Relaxed crystal structures

BaSb2 (P21/m), relaxed in r2SCAN+rVV10:
{"group": "P2_1/m", "cell": {"a": 11.649, "b": 4.386, "c": 12.634, "beta": 100.28}, "sites": [["Ba", "2e", 0.0537, 0.25, 0.2675], ["Ba", "2e", 0.3838, 0.25, 0.5978], ["Ba", "2e", 0.7178, 0.25, 0.9358], ["Sb", "2e", 0.0532, 0.25, 0.9497], ["Sb", "2e", 0.071, 0.25, 0.5501], ["Sb", "2e", 0.4033, 0.25, 0.8796], ["Sb", "2e", 0.3911, 0.25, 0.2799], ["Sb", "2e", 0.7165, 0.25, 0.6207], ["Sb", "2e", 0.7398, 0.25, 0.219]]}

CeSb2 (Cmce), relaxed in r2SCAN+rVV10:
{"group": "Cmce", "cell": {"a": 6.28, "b": 6.157, "c": 18.177}, "sites": [["Ce", "8f", 0, 0.1376, 0.1103], ["Sb", "8e", 0.25, 0.3746, 0.25], ["Sb", "8f", 0, 0.133, 0.4362]]}
